Relaxed point defects in ScInSe2 (R3m)

Each is one defect in a periodic cell, named by the atoms that it adds and removes. Nearby atoms may have rearranged, and its site needn't be the most stable one. Unless it was free, the lattice is the bulk crystal's, which may come from another functional.

One Se vacancy (In12Sc12Se23, charge +2), loosely relaxed in r2SCAN+rVV10:
47
Lattice="-7.7388 2.234 -7.7309 -1.9347 -7.819 -7.7309 -9.6735 1.117 7.7309" pbc="T T T"
In -9.666 -5.553 -11.49
Se -13.64 -3.376 -9.254
Se -9.672 -3.326 -9.323
Se -3.841 -6.738 -9.208
Se -7.767 0.047 -9.207
Sc -11.601 -4.466 -7.83
Sc -7.7 -4.445 -7.808
Sc -3.862 -4.477 -7.701
Sc -13.606 -1.156 -7.717
Sc -9.719 -1.157 -7.716
Sc -5.805 -1.104 -7.713
Sc -15.287 -4.585 -7.529
Sc -7.962 2.106 -7.527
Se -9.652 -5.583 -6.312
Se -5.839 -5.579 -6.161
Se -15.522 -2.27 -6.188
Se -11.63 -2.305 -6.16
Se -7.742 -2.27 -6.171
Se -3.863 -2.238 -6.166
Se -13.403 -5.621 -6.1
Se -9.786 1.044 -6.077
In -11.407 -4.49 -4.058
In -7.811 -4.485 -4.095
In -3.885 -4.428 -3.861
In -13.495 -1.085 -3.869
In -5.804 -1.121 -3.903
In -15.421 -4.454 -3.689
In -9.677 -1.175 -3.726
In -17.378 -1.035 -3.696
In -11.665 2.282 -3.744
Se -15.446 -2.216 -1.565
Se -9.697 1.106 -1.607
Se -5.79 1.105 -1.59
Se -11.572 -2.264 -1.464
Se -7.807 -2.308 -1.517
Se -3.925 -2.26 -1.508
Se -13.54 1.157 -1.466
Sc -7.74 0.003 -0.101
Sc -11.624 -0.014 0.005
Sc -3.926 -0.013 0.014
Sc -9.671 -3.127 0.207
Se -11.559 -4.502 1.514
Se -15.478 2.277 1.512
Se -5.865 -1.117 1.563
Se -9.631 -0.986 1.64
In -7.629 0.184 3.657
In -11.652 -0.006 4.108

One Sc vacancy (In12Sc11Se24, charge -3), relaxed in r2SCAN+rVV10:
47
Lattice="-7.7388 2.234 -7.7309 -1.9347 -7.819 -7.7309 -9.6735 1.117 7.7309" pbc="T T T"
In -9.629 -5.554 -12.287
Se -7.765 -0.063 -9.339
Se -13.506 -3.369 -9.193
Se -9.69 -3.378 -9.242
Se -5.796 -3.338 -9.233
Sc -9.66 -1.114 -7.777
Sc -15.489 -4.462 -7.691
Sc -11.595 -4.519 -7.679
Sc -7.773 -4.49 -7.711
Sc -13.532 -1.112 -7.707
Se -5.785 -5.617 -6.204
Se -3.898 -2.259 -6.18
Se -15.448 -2.226 -6.173
Se -11.59 -2.248 -6.168
Se -7.741 -2.222 -6.202
Se -13.524 -5.583 -6.142
Se -9.635 -5.579 -6.126
Se -9.753 1.053 -6.142
In -3.86 -4.462 -4.042
In -9.643 -1.082 -4.003
In -5.799 -1.082 -3.997
In -11.541 2.246 -3.995
In -13.557 -1.089 -3.891
In -11.582 -4.467 -3.6
In -15.589 -4.423 -3.621
In -17.442 -1.213 -3.618
In -7.646 -4.413 -3.476
Se -13.612 -5.57 -1.624
Se -9.586 -5.525 -1.555
Se -3.867 -2.239 -1.559
Se -11.613 -2.228 -1.526
Se -7.728 -2.201 -1.465
Se -13.544 1.12 -1.528
Se -9.696 1.097 -1.501
Se -5.834 1.104 -1.508
Sc -13.526 -3.414 -0.033
Sc -9.678 -3.349 0.043
Sc -3.844 -0.001 -0.05
Sc -15.523 0.055 -0.021
Sc -11.587 0.016 0.056
Sc -7.77 0.027 0.057
Se -11.623 -4.362 1.58
Se -9.661 -1.115 1.593
Se -5.791 -1.107 1.566
Se -15.374 2.158 1.603
In -11.577 0.035 4.067
In -7.759 0.055 4.149

One In vacancy (In11Sc12Se24, charge -1), relaxed in r2SCAN+rVV10:
47
Lattice="-7.7388 2.234 -7.7309 -1.9347 -7.819 -7.7309 -9.6735 1.117 7.7309" pbc="T T T"
Se -13.56 -3.363 -9.273
Se -9.669 -3.363 -9.264
Se -3.857 -6.716 -9.236
Se -5.801 -3.352 -9.245
Se -7.744 0.004 -9.235
Sc -11.608 -4.478 -7.752
Sc -15.503 -4.497 -7.721
Sc -7.746 -4.474 -7.731
Sc -3.86 -4.48 -7.706
Sc -13.548 -1.128 -7.734
Sc -9.681 -1.132 -7.719
Sc -5.805 -1.106 -7.702
Sc -7.749 2.221 -7.632
Se -13.532 -5.594 -6.181
Se -9.672 -5.601 -6.17
Se -5.801 -5.597 -6.153
Se -15.478 -2.252 -6.176
Se -11.616 -2.256 -6.173
Se -7.735 -2.242 -6.154
Se -1.922 -5.595 -6.138
Se -9.684 1.108 -6.149
Se -5.793 1.113 -6.132
In -13.561 -1.117 -3.851
In -15.515 -4.467 -3.815
In -3.814 -4.485 -3.827
In -11.609 -4.446 -3.828
In -7.736 -4.448 -3.833
In -17.451 -1.145 -3.808
In -9.641 -1.014 -3.821
In -5.809 -1.035 -3.814
In -11.542 2.235 -3.846
Se -9.662 1.122 -1.566
Se -9.694 -5.601 -1.521
Se -11.617 -2.244 -1.541
Se -7.749 -2.25 -1.543
Se -3.87 -2.239 -1.539
Se -13.552 1.101 -1.539
Se -5.812 1.126 -1.539
Sc -9.702 -3.366 0.012
Sc -11.585 0.007 -0.018
Sc -7.749 -0.002 -0.023
Sc -3.884 -0.006 0.004
Se -13.52 -1.119 1.56
Se -9.662 -1.126 1.555
Se -5.819 -1.133 1.552
In -11.592 0.023 3.907
In -7.734 0.011 3.911

One interstitial Se atom (In12Sc12Se25, charge -2), relaxed in r2SCAN+rVV10:
49
Lattice="-7.7388 2.234 -7.7309 -1.9347 -7.819 -7.7309 -9.6735 1.117 7.7309" pbc="T T T"
In -9.544 -5.704 -11.559
Se -13.487 -3.679 -9.257
Se -5.783 -3.41 -9.261
Se -9.626 -3.412 -9.177
Sc -15.422 -4.554 -7.761
Sc -11.568 -4.533 -7.686
Sc -7.661 -4.532 -7.67
Sc -3.87 -4.511 -7.717
Sc -9.631 -1.123 -7.735
Se -15.371 -2.266 -6.316
Se -11.633 -2.221 -6.315
Se -1.926 -5.693 -6.24
Se -7.697 -2.233 -6.245
Se -9.577 1.118 -6.175
Se -13.517 -5.644 -6.148
Se -9.62 -5.647 -6.11
Se -5.738 -5.642 -6.136
In -13.519 -1.138 -4.227
In -3.257 -4.014 -3.938
In -8.594 -3.899 -3.884
In -6.433 -0.863 -3.915
In -11.605 2.232 -3.887
In -15.538 -4.422 -3.85
In -11.728 -4.234 -3.81
In -17.524 -1.237 -3.785
In -9.771 -0.924 -3.842
Se -5.879 -3.458 -3.412
Se -9.616 -5.627 -1.567
Se -13.502 1.029 -1.572
Se -17.362 1.063 -1.618
Se -13.521 -5.579 -1.546
Se -11.607 -2.261 -1.496
Se -3.656 -2.125 -1.489
Se -9.614 1.095 -1.49
Se -7.973 -2.121 -1.428
Se -5.771 1.082 -1.449
Sc -5.795 -3.426 -0.517
Sc -15.433 -0.039 -0.066
Sc -17.37 3.299 -0.083
Sc -11.583 -0.04 -0.005
Sc -3.811 0.001 0.04
Sc -9.704 -3.394 0.068
Sc -7.737 -0.02 0.094
Se -5.765 -1.247 1.444
Se -13.522 -1.103 1.512
Se -15.442 2.203 1.46
Se -9.688 -1.163 1.651
In -11.628 0.082 3.817
In -7.656 -0.039 3.954

One interstitial Sc atom (In12Sc13Se24, charge +3), loosely relaxed in r2SCAN+rVV10:
49
Lattice="-7.7388 2.234 -7.7309 -1.9347 -7.819 -7.7309 -9.6735 1.117 7.7309" pbc="T T T"
In -9.654 -5.55 -11.835
Se -9.721 -3.346 -9.34
Se -13.545 -3.368 -9.207
Sc -7.774 -4.499 -7.904
Sc -9.724 -1.079 -7.801
Sc -15.489 -4.506 -7.694
Sc -11.604 -4.51 -7.674
Sc -13.551 -1.123 -7.645
Se -5.818 -5.606 -6.359
Se -7.752 -2.256 -6.349
Se -9.676 1.11 -6.252
Se -13.542 -5.635 -6.187
Se -9.603 -5.554 -6.211
Se -15.488 -2.248 -6.171
Se -11.555 -2.235 -6.184
Se -5.83 1.065 -6.239
Sc -5.802 -3.371 -5.179
In -11.626 -4.455 -3.917
In -15.449 -4.425 -3.915
In -17.383 -1.085 -3.938
In -13.519 -1.077 -3.871
In -9.673 -1.063 -3.81
In -11.565 2.232 -3.806
In -3.76 -4.644 -3.394
In -5.898 -0.903 -3.439
In -7.799 -4.503 -3.261
Se -15.486 -2.237 -1.674
Se -13.551 -5.634 -1.638
Se -9.643 -5.573 -1.59
Se -3.924 -2.267 -1.605
Se -11.561 -2.225 -1.628
Se -17.453 1.127 -1.631
Se -9.637 1.135 -1.571
Se -5.822 1.068 -1.621
Se -13.51 1.155 -1.62
Se -7.744 -2.224 -1.488
Sc -13.489 -3.393 -0.202
Sc -15.485 0.06 -0.195
Sc -3.858 -0.069 -0.081
Sc -11.557 0.028 -0.108
Sc -9.704 -3.345 0.02
Sc -7.763 0.023 0.049
Se -13.532 -1.125 1.411
Se -11.653 -4.476 1.475
Se -9.7 -1.111 1.536
Se -5.765 -1.085 1.544
In -11.604 0.005 3.804
In -7.75 0.005 3.815
Sc -9.703 1.097 7.667

One interstitial Sc atom (In12Sc13Se24, charge +2, atomic moments summing to 0.6 μB), loosely relaxed in r2SCAN+rVV10:
49
Lattice="-7.7388 2.234 -7.7309 -1.9347 -7.819 -7.7309 -9.6735 1.117 7.7309" pbc="T T T"
In -9.675 -5.586 -11.852
Se -9.738 -3.348 -9.354
Se -13.531 -3.355 -9.176
Sc -7.78 -4.5 -7.907
Sc -9.718 -1.087 -7.811
Sc -15.497 -4.506 -7.708
Sc -11.592 -4.51 -7.666
Sc -13.54 -1.115 -7.608
Se -5.825 -5.613 -6.376
Se -7.769 -2.253 -6.37
Se -9.67 1.106 -6.256
Se -13.546 -5.636 -6.201
Se -9.599 -5.553 -6.195
Se -15.501 -2.257 -6.175
Se -11.548 -2.237 -6.163
Se -5.825 1.073 -6.242
Sc -5.801 -3.364 -5.2
In -11.634 -4.467 -3.93
In -15.454 -4.435 -3.916
In -17.389 -1.087 -3.934
In -13.544 -1.084 -3.853
In -9.633 -1.073 -3.808
In -11.539 2.272 -3.792
In -5.929 -0.915 -3.458
In -3.784 -4.643 -3.414
In -7.767 -4.477 -3.256
Se -15.48 -2.233 -1.66
Se -11.56 -2.228 -1.652
Se -13.543 -5.638 -1.63
Se -9.634 -5.564 -1.613
Se -3.945 -2.271 -1.597
Se -17.446 1.132 -1.631
Se -9.636 1.133 -1.56
Se -5.83 1.061 -1.616
Se -13.509 1.16 -1.646
Se -7.729 -2.218 -1.456
Sc -13.488 -3.396 -0.192
Sc -15.483 0.053 -0.179
Sc -3.86 -0.064 -0.078
Sc -11.569 0.02 -0.116
Sc -9.707 -3.349 0.014
Sc -7.76 0.027 0.063
Se -13.516 -1.12 1.394
Se -11.645 -4.477 1.477
Se -9.703 -1.113 1.532
Se -5.761 -1.074 1.57
In -11.607 0 3.815
In -7.76 0.014 3.807
Sc -9.694 1.097 7.663

One interstitial In atom (In13Sc12Se24, charge +3), loosely relaxed in r2SCAN+rVV10:
49
Lattice="-7.7388 2.234 -7.7309 -1.9347 -7.819 -7.7309 -9.6735 1.117 7.7309" pbc="T T T"
In -9.683 -5.588 -11.329
Se -3.921 -6.759 -9.3
Se -9.767 -3.335 -9.28
Se -7.816 -0.016 -9.304
Se -13.547 -3.334 -9.035
Sc -7.766 -4.488 -7.963
Sc -9.715 -1.143 -7.667
Sc -15.499 -4.466 -7.621
Sc -11.608 -4.424 -7.595
Sc -13.536 -1.118 -7.295
Se -5.8 -5.542 -6.269
Se -7.688 -2.273 -6.275
Se -2.014 -5.62 -6.192
Se -5.868 1.047 -6.196
Se -13.536 -5.613 -6.094
Se -9.603 -5.555 -6.147
Se -9.682 1.094 -6.136
Se -15.539 -2.283 -5.987
Se -11.502 -2.264 -5.983
In -7.793 -4.505 -4.547
In -3.731 -4.528 -4.482
In -5.789 -0.978 -4.483
In -15.496 -4.537 -3.818
In -17.481 -1.067 -3.816
In -13.449 -1.05 -3.709
In -9.512 -1.064 -3.696
In -11.486 2.348 -3.702
In -11.575 -4.492 -3.635
In -5.83 -3.378 -2.839
Se -15.483 -2.243 -1.705
Se -11.538 -2.216 -1.541
Se -5.834 1.02 -1.545
Se -13.492 1.168 -1.543
Se -9.671 -5.58 -1.434
Se -3.916 -2.265 -1.364
Se -9.622 1.142 -1.432
Se -7.715 -2.261 -1.304
Sc -13.543 -3.349 -0.196
Sc -15.477 -0.005 -0.199
Sc -0.089 -0.056 -0.019
Sc -11.547 0.032 0.042
Sc -9.68 -3.368 0.113
Sc -7.699 -0.029 0.136
Sc -3.902 -0.034 0.067
Se -13.568 -1.143 1.453
Se -9.684 -1.112 1.641
Se -5.765 -1.028 1.748
In -11.687 -0.013 3.894
In -7.754 0.065 4.097

One interstitial In atom (In13Sc12Se24, charge +1), relaxed in r2SCAN+rVV10:
49
Lattice="-7.7388 2.234 -7.7309 -1.9347 -7.819 -7.7309 -9.6735 1.117 7.7309" pbc="T T T"
In -10.103 -5.817 -11.621
Se -9.606 -3.29 -9.251
Se -13.478 -3.328 -9.242
Sc -19.293 -4.433 -7.72
Sc -15.406 -4.445 -7.728
Sc -11.544 -4.44 -7.704
Sc -7.686 -4.442 -7.73
Sc -13.488 -1.095 -7.69
Sc -9.61 -1.11 -7.704
Se -13.469 -5.573 -6.184
Se -9.602 -5.557 -6.157
Se -5.753 -5.559 -6.175
Se -15.415 -2.219 -6.178
Se -7.689 -2.217 -6.179
Se -9.64 1.125 -6.167
Se -11.552 -2.228 -6.145
In -3.692 -5.461 -3.894
In -6.604 -0.462 -3.893
In -11.588 -4.474 -3.806
In -7.766 -4.482 -3.815
In -15.402 -4.414 -3.784
In -4.977 -2.867 -3.819
In -9.802 -1.204 -3.799
In -17.325 -1.063 -3.792
In -13.563 -1.116 -3.838
In -11.751 2.179 -3.787
Se -13.491 -5.56 -1.513
Se -9.612 -5.562 -1.531
Se -15.428 -2.205 -1.521
Se -11.555 -2.218 -1.546
Se -7.674 -2.211 -1.505
Se -3.774 -2.167 -1.464
Se -17.365 1.15 -1.512
Se -13.494 1.135 -1.545
Se -9.617 1.133 -1.524
Se -5.726 1.155 -1.519
Sc -13.486 -3.331 -0.003
Sc -9.61 -3.318 0.005
Sc -15.435 0.04 0.002
Sc -11.54 0.028 -0.018
Sc -7.674 0.028 0.033
Sc -3.826 0.052 0.031
Se -11.528 -4.409 1.543
Se -13.443 -1.056 1.496
Se -9.611 -1.09 1.548
Se -15.39 2.282 1.542
Se -5.754 -1.095 1.586
In -11.453 0.098 3.831
In -7.744 0.038 3.939

One interstitial In atom (In13Sc12Se24, charge +2, atomic moments summing to 0.7 μB), loosely relaxed in r2SCAN+rVV10:
49
Lattice="-7.7388 2.234 -7.7309 -1.9347 -7.819 -7.7309 -9.6735 1.117 7.7309" pbc="T T T"
In -9.661 -5.576 -11.325
Se -3.946 -6.75 -9.323
Se -7.824 -0.043 -9.324
Se -9.728 -3.354 -9.219
Se -13.539 -3.328 -9.078
Sc -7.746 -4.478 -7.83
Sc -15.499 -4.467 -7.66
Sc -11.618 -4.445 -7.626
Sc -9.698 -1.153 -7.636
Sc -13.539 -1.122 -7.355
Se -1.988 -5.646 -6.277
Se -5.882 1.083 -6.278
Se -9.655 -5.588 -6.187
Se -5.781 -5.543 -6.196
Se -7.679 -2.254 -6.194
Se -13.557 -5.613 -6.111
Se -9.663 1.107 -6.135
Se -15.539 -2.283 -6.015
Se -11.533 -2.277 -5.999
In -3.526 -4.478 -4.376
In -5.615 -0.813 -4.369
In -7.949 -4.609 -4.325
In -15.52 -4.525 -3.808
In -17.499 -1.085 -3.809
In -11.568 -4.477 -3.671
In -13.476 -1.064 -3.706
In -9.534 -1.087 -3.737
In -11.521 2.349 -3.731
In -5.787 -3.345 -2.946
Se -15.508 -2.252 -1.676
Se -9.668 -5.587 -1.47
Se -11.564 -2.227 -1.55
Se -13.513 1.147 -1.549
Se -9.645 1.134 -1.474
Se -5.832 1.059 -1.487
Se -7.71 -2.255 -1.352
Se -3.902 -2.256 -1.337
Sc -13.565 -3.365 -0.158
Sc -15.502 -0.015 -0.155
Sc -0.093 -0.058 -0.068
Sc -11.566 0.021 0.019
Sc -9.676 -3.372 0.068
Sc -7.723 -0.03 0.102
Sc -3.902 -0.013 0.097
Se -13.56 -1.143 1.441
Se -9.697 -1.132 1.621
Se -5.792 -1.049 1.73
In -11.674 0.001 3.9
In -7.738 0.056 4.057

Se in place of one Sc atom (In12Sc11Se25, charge -1), relaxed in r2SCAN+rVV10:
48
Lattice="-7.7388 2.234 -7.7309 -1.9347 -7.819 -7.7309 -9.6735 1.117 7.7309" pbc="T T T"
In -9.643 -5.477 -11.906
Se -13.579 -3.357 -9.259
Se -9.745 -3.447 -9.286
Se -3.804 -6.705 -9.166
Sc -9.64 -1.152 -7.896
Se -7.784 2.133 -7.781
Sc -11.637 -4.483 -7.712
Sc -7.751 -4.494 -7.716
Sc -15.481 -4.444 -7.699
Sc -3.796 -4.461 -7.574
Se -9.637 1.046 -6.279
Se -13.543 -5.559 -6.171
Se -9.666 -5.553 -6.171
Se -11.552 -2.212 -6.23
Se -7.742 -2.201 -6.248
Se -3.936 -2.132 -6.165
Se -5.817 1.086 -6.203
Se -5.823 -5.616 -6.124
Se -15.399 -2.206 -6.141
Se -1.936 -5.171 -5.773
In -4.04 -4.279 -3.91
In -13.427 -1.103 -3.906
In -5.853 -1.074 -3.873
In -15.599 -4.404 -3.786
In -7.82 -4.441 -3.789
In -9.639 -1.044 -3.829
In -11.509 2.234 -3.753
In -11.656 -4.424 -3.716
In -17.376 -1.782 -3.586
Se -17.401 0.541 -2.092
Se -3.874 -2.189 -1.575
Se -13.537 1.152 -1.551
Se -7.779 -2.233 -1.477
Se -9.681 1.093 -1.505
Se -5.804 1.114 -1.524
Se -9.723 -5.533 -1.409
Se -15.334 -2.324 -1.442
Se -11.587 -2.241 -1.439
Sc -15.519 0.004 -0.108
Sc -5.788 -3.334 -0.011
Sc -11.594 0.028 0.036
Sc -7.75 0.016 0.043
Sc -3.891 0 0.009
Sc -9.69 -3.288 0.181
Se -5.783 -1.121 1.582
Se -9.633 -1.03 1.63
In -11.585 0.042 3.908
In -7.774 0.053 4.03

Se in place of one Sc atom (In12Sc11Se25, charge -3), loosely relaxed in r2SCAN+rVV10:
48
Lattice="-7.7388 2.234 -7.7309 -1.9347 -7.819 -7.7309 -9.6735 1.117 7.7309" pbc="T T T"
In -9.675 -5.604 -12.159
Se -7.763 -0.079 -9.314
Se -13.448 -3.373 -9.156
Se -9.654 -3.369 -9.211
Se -2.894 -6.957 -8.037
Sc -11.564 -4.566 -7.684
Sc -15.42 -4.491 -7.672
Sc -7.72 -4.499 -7.684
Sc -13.442 -1.109 -7.677
Sc -9.622 -1.126 -7.688
Se -5.758 -5.601 -6.198
Se -7.686 -2.232 -6.156
Se -13.487 -5.646 -6.126
Se -9.6 -5.596 -6.117
Se -11.556 -2.316 -6.136
Se -15.37 -2.248 -6.14
Se -1.865 -5.358 -5.866
Se -9.824 0.894 -5.855
In -3.979 -4.346 -3.965
In -5.728 -1.047 -3.994
In -11.643 2.275 -3.978
In -9.637 -1.265 -3.861
In -13.534 -1.084 -3.905
In -11.496 -4.455 -3.771
In -16.174 -4.133 -3.801
In -7.532 -4.428 -3.469
In -17.476 -1.147 -3.521
Se -14.037 -5.427 -2.298
Se -9.435 -5.523 -1.574
Se -11.553 -2.296 -1.488
Se -15.437 -2.21 -1.483
Se -3.781 -2.23 -1.476
Se -13.506 1.104 -1.511
Se -9.644 1.059 -1.529
Se -7.655 -2.236 -1.432
Se -5.794 1.08 -1.424
Sc -3.619 0.057 -0.065
Sc -13.489 -3.474 -0.049
Sc -15.501 0.034 -0.024
Sc -11.537 -0.026 0.023
Sc -9.612 -3.386 0.065
Sc -7.705 0 0.082
Se -13.547 -1.153 1.504
Se -15.41 2.18 1.544
Se -9.618 -1.147 1.582
Se -5.716 -1.109 1.571
In -11.607 -0.161 3.862
In -7.719 0.043 4.197

Se in place of one Sc atom (In12Sc11Se25, charge -5), relaxed in r2SCAN+rVV10:
48
Lattice="-7.7388 2.234 -7.7309 -1.9347 -7.819 -7.7309 -9.6735 1.117 7.7309" pbc="T T T"
In -9.737 -5.488 -12.228
In -6.742 -5.131 -11.311
Se -4.703 -6.508 -9.974
Se -7.802 -0.084 -9.262
Se -9.632 -3.422 -9.203
Se -13.347 -3.443 -9.083
Se -5.739 -3.367 -9.055
Sc -9.691 -1.157 -7.752
Sc -15.412 -4.557 -7.728
Sc -13.505 -1.176 -7.652
Sc -5.856 -1.077 -7.717
Sc -11.513 -4.567 -7.553
Sc -7.755 -4.527 -7.636
Se -5.704 -5.729 -6.283
Se -13.529 -5.664 -6.151
Se -15.463 -2.353 -6.238
Se -3.906 -2.304 -6.171
Se -7.766 -2.232 -6.164
Se -9.78 1.046 -6.237
Se -11.566 -2.285 -6.079
Se -9.557 -5.632 -6.035
Se -1.787 -5.093 -5.53
In -11.42 2.238 -4.073
In -5.843 -1.059 -4.008
In -9.645 -1.031 -3.905
In -3.899 -4.458 -3.776
In -13.821 -1.052 -3.84
In -17.112 -0.88 -3.758
In -7.053 -4.208 -3.556
In -11.668 -4.864 -3.165
Se -8.959 -5.48 -1.975
Se -3.903 -2.324 -1.58
Se -11.593 -2.216 -1.617
Se -13.55 1.057 -1.554
Se -7.741 -2.27 -1.385
Se -9.676 1.079 -1.435
Se -5.996 1.062 -1.431
Se -11.715 -5.55 -0.421
Sc -3.868 -0.03 -0.179
Sc -13.367 -3.594 -0.042
Sc -9.809 -3.65 -0.028
Sc -11.594 -0.045 0.014
Sc -7.784 -0.039 0.134
Se -9.704 -1.223 1.5
Se -5.76 -1.145 1.579
Se -15.373 2.168 1.588
In -11.609 0.033 3.817
In -7.82 0.035 4.151

Se in place of one Sc atom (In12Sc11Se25, charge -4, atomic moments summing to 0.6 μB), loosely relaxed in r2SCAN+rVV10:
48
Lattice="-7.7388 2.234 -7.7309 -1.9347 -7.819 -7.7309 -9.6735 1.117 7.7309" pbc="T T T"
In -9.658 -5.575 -12.129
In -6.418 -5.298 -11.361
Se -9.624 -3.388 -9.221
Se -7.797 -0.012 -9.23
Se -13.411 -3.43 -9.136
Se -5.76 -3.373 -9.097
Sc -15.453 -4.53 -7.748
Sc -13.532 -1.168 -7.678
Sc -9.682 -1.129 -7.721
Sc -5.851 -1.078 -7.72
Sc -11.545 -4.547 -7.624
Sc -7.739 -4.521 -7.647
Se -5.707 -5.705 -6.261
Se -15.491 -2.319 -6.253
Se -13.526 -5.639 -6.154
Se -3.899 -2.309 -6.214
Se -7.756 -2.235 -6.164
Se -9.6 -5.627 -6.073
Se -11.592 -2.286 -6.102
Se -9.797 1.026 -6.127
Se -1.825 -5.157 -5.597
In -11.529 2.237 -4.069
In -5.826 -1.101 -4.007
In -13.829 -1.057 -3.882
In -9.652 -1.065 -3.853
In -3.986 -4.363 -3.819
In -11.627 -4.525 -3.651
In -7.2 -4.279 -3.568
In -17.256 -1.004 -3.504
Se -14.048 -5.492 -2.094
Se -9.171 -5.494 -1.974
Se -11.612 -2.211 -1.592
Se -3.885 -2.304 -1.542
Se -13.545 1.067 -1.55
Se -9.669 1.093 -1.486
Se -7.74 -2.255 -1.431
Se -5.908 1.074 -1.448
Se -11.695 -5.519 -0.055
Sc -3.835 -0.037 -0.129
Sc -13.386 -3.568 -0.028
Sc -9.801 -3.562 -0.029
Sc -11.582 -0.034 0.008
Sc -7.779 -0.034 0.09
Se -9.692 -1.198 1.505
Se -5.779 -1.148 1.56
Se -15.352 2.145 1.593
In -11.618 -0.09 3.812
In -7.787 -0.052 4.141

Se in place of one In atom (In11Sc12Se25, charge +1), loosely relaxed in r2SCAN+rVV10:
48
Lattice="-7.7388 2.234 -7.7309 -1.9347 -7.819 -7.7309 -9.6735 1.117 7.7309" pbc="T T T"
In -7.197 -5.151 -11.582
Se -9.516 -3.477 -11.526
Se -5.837 -3.463 -9.269
Se -13.534 -3.423 -9.273
Se -7.749 -0.103 -9.201
Se -9.642 -3.439 -8.996
Sc -15.478 -4.59 -7.697
Sc -11.67 -4.614 -7.672
Sc -13.506 -1.199 -7.712
Sc -5.8 -1.237 -7.691
Sc -7.763 2.127 -7.738
Sc -7.676 -4.561 -7.583
Sc -9.653 -1.142 -7.596
Se -9.662 -5.708 -6.189
Se -15.445 -2.36 -6.168
Se -3.833 -2.373 -6.198
Se -13.57 -5.685 -6.116
Se -5.703 -5.695 -6.135
Se -11.596 -2.347 -6.149
Se -7.684 -2.307 -6.079
Se -9.651 1.101 -6.128
Se -5.811 1.07 -6.14
In -4.229 -4.304 -3.876
In -13.473 -1.113 -3.854
In -16.695 -0.61 -3.907
In -11.672 -4.54 -3.791
In -9.696 -1.113 -3.802
In -5.787 -1.11 -3.816
In -11.495 2.168 -3.791
In -7.873 -4.544 -3.714
Se -13.539 -5.67 -1.604
Se -11.572 -2.306 -1.558
Se -7.675 -2.311 -1.585
Se -9.666 1.067 -1.582
Se -9.654 -5.682 -1.507
Se -3.83 -2.363 -1.521
Se -13.559 1.014 -1.495
Se -5.742 1.1 -1.528
Sc -13.535 -3.436 -0.074
Sc -9.6 -3.399 -0.052
Sc -7.749 -0.061 -0.068
Sc -3.806 -0.091 -0.015
Sc -11.573 -0.045 -0.019
Se -11.548 -4.524 1.363
Se -9.647 -1.169 1.5
Se -5.793 -1.169 1.491
In -7.55 0.034 3.831
In -11.653 -0.047 3.952

Sc in place of one Se atom (In12Sc13Se23, charge +1), loosely relaxed in r2SCAN+rVV10:
48
Lattice="-7.7388 2.234 -7.7309 -1.9347 -7.819 -7.7309 -9.6735 1.117 7.7309" pbc="T T T"
Sc -9.643 -5.555 -15.189
In -9.651 -5.559 -11.519
Se -9.617 -3.264 -9.384
Se -13.594 -3.301 -9.345
Se -3.804 -6.659 -9.04
Se -7.691 0.06 -9.049
Sc -7.598 -4.348 -8.033
Sc -11.622 -4.34 -7.944
Sc -15.456 -4.399 -7.709
Sc -9.665 -1.099 -7.678
Sc -3.84 -4.421 -7.588
Sc -5.757 -1.096 -7.598
Se -13.438 -5.559 -6.355
Se -5.997 -5.535 -6.159
Se -7.75 -2.351 -6.209
Se -11.584 -2.256 -6.246
Se -15.405 -2.193 -6.15
Se -9.712 1.098 -6.089
Se -1.877 -5.479 -6.039
In -8.767 -5.325 -5.422
In -13.4 -1.025 -4.061
In -9.558 -1.195 -3.921
In -11.582 2.35 -3.854
In -15.177 -4.462 -3.789
In -3.956 -4.375 -3.807
In -5.83 -1.212 -3.818
In -17.254 -0.831 -3.785
In -11.274 -4.261 -3.444
Se -7.723 -2.3 -1.582
Se -3.768 -2.156 -1.611
Se -15.329 -2.141 -1.593
Se -9.611 1.15 -1.614
Se -5.715 1.149 -1.65
Se -11.609 -2.309 -1.544
Se -13.576 1.182 -1.548
Se -9.713 -5.609 -1.414
Sc -7.642 -0.049 -0.183
Sc -5.782 -3.335 -0.057
Sc -11.577 0.01 -0.121
Sc -9.613 -3.361 0.026
Sc -3.865 0.007 0.039
Se -9.624 -1.054 1.383
Se -5.799 -1.099 1.492
Se -13.417 -1.043 1.563
Se -15.344 2.238 1.686
Sc -9.347 1.289 2.461
In -7.519 0.039 4.342
In -11.369 0.18 4.45

Sc in place of one Se atom (In12Sc13Se23, charge +3), loosely relaxed in r2SCAN+rVV10:
48
Lattice="-7.7388 2.234 -7.7309 -1.9347 -7.819 -7.7309 -9.6735 1.117 7.7309" pbc="T T T"
Sc -9.653 -5.564 -15.199
In -9.65 -5.548 -11.555
Se -13.625 -3.305 -9.361
Se -9.605 -3.28 -9.404
Se -3.792 -6.665 -9.104
Se -7.685 0.06 -9.112
Sc -7.559 -4.368 -8.083
Sc -11.632 -4.34 -8.027
Sc -15.445 -4.399 -7.664
Sc -9.667 -1.134 -7.704
Sc -3.835 -4.412 -7.612
Sc -5.741 -1.114 -7.629
Se -13.383 -5.558 -6.302
Se -11.565 -2.339 -6.267
Se -5.964 -5.532 -6.186
Se -7.755 -2.399 -6.193
Se -15.381 -2.189 -6.122
Se -9.707 1.081 -6.118
In -8.653 -4.978 -5.271
In -13.336 -0.996 -4.052
In -5.817 -1.234 -3.856
In -9.619 -1.118 -3.865
In -11.572 2.306 -3.866
In -15.29 -4.466 -3.799
In -3.966 -4.384 -3.843
In -17.299 -0.934 -3.787
In -11.415 -4.367 -3.221
Se -5.711 1.134 -1.673
Se -7.741 -2.335 -1.618
Se -3.788 -2.183 -1.577
Se -15.303 -2.133 -1.638
Se -9.632 1.138 -1.646
Se -11.571 -2.278 -1.522
Se -13.547 1.172 -1.527
Se -9.678 -5.585 -1.359
Sc -7.638 -0.083 -0.293
Sc -11.568 0.011 -0.084
Sc -5.768 -3.335 -0.045
Sc -3.874 0.014 0.031
Sc -9.594 -3.354 0.071
Se -9.566 -1.002 1.435
Se -5.863 -1.042 1.458
Se -13.414 -1.044 1.563
Se -11.556 -4.36 1.671
Se -15.358 2.21 1.66
Sc -9.266 1.345 2.445
In -11.491 0.098 4.367
In -7.571 0.098 4.522
